Crystal record: ZrSc7Si (Fmm2)

ZrSc7Si was modelled from Hf8Si (I4/mmm; itself a constructed crystal) by replacing Hf by Sc, then replacing 12.5% of the Sc by Zr in an ordered pattern.

Our DFT code relaxed the cell in r2SCAN, with our DFT code's soft PAW datasets, plane waves to 500 eV, Gaussian smearing of 0.1 eV. A copy was also relaxed with the hybrid HSE06 (our DFT code), PBEsol (our DFT code) and the machine-learned potential MACE-MPA-0.

Computing times, on virtual CPUs of a shared AMD EPYC server
Method | k-points | One run
r2SCAN (our DFT code) | 9×9×9 | 3.8 min on 1 CPU
r2SCAN (VASP) | 9×9×9 | not given
PBEsol (our DFT code) | 9×9×9 | 2.7 min on 1 CPU
MS-B86bl (VASP) | 9×9×9 | not given
r2SCAN (our DFT code, second run) | 9×9×9 | 2.2 min on 2 CPUs
HSE06 (our DFT code) | 9×9×9 | 81 s on 16 CPUs
MACE-MPA-0 | n/a | under 1 s on 1 CPU
One run is the wall time to compute the 9-atom cell from scratch, at fixed geometry with those k-points, plus any analysis of its bands, orbitals and charges, which differs between methods.

HSE06 tends to make a metal's bands too wide and its moments too large, so a GGA is often nearer to measurement. The density of states is a broadened average over interpolated bands, and can be 20% or more from the value at the Fermi level itself.

The crystal is orthorhombic (Fmm2). Its primitive cell in extended XYZ format, in Å:
9
Lattice="-4.9558 4.9558 2.1088 4.9558 -4.9558 2.1088 4.8607 4.8607 -2.1088" pbc="T T T"
Si 4.839 4.839 2.109
Zr 3.321 3.321 0
Sc 1.557 1.557 2.109
Sc 6.356 3.33 0
Sc 3.33 6.356 0
Sc 3.252 -0.004 0
Sc 1.67 4.843 2.109
Sc -0.004 3.252 0
Sc 4.843 1.67 2.109

Property | r2SCAN | HSE06 | PBEsol | MACE-MPA-0
Formation energy (eV/atom) | −0.117 | −0.103 | −0.136 | −0.116
Volume per atom (Å³) | 22.58 | 22.81 | 21.59 | 22.27
Bulk modulus (GPa) | n/a | n/a | n/a | 65
Density of states within 0.4 eV of E_F (states/eV per atom) | 1.39 | 1.02 | 1.46 | n/a

It has no band gap in r2SCAN, and the states at the Fermi level are mainly Sc d. It has none in HSE06 either.

At 0 K, MACE-MPA-0 finds no imaginary vibration in a supercell of 72 atoms.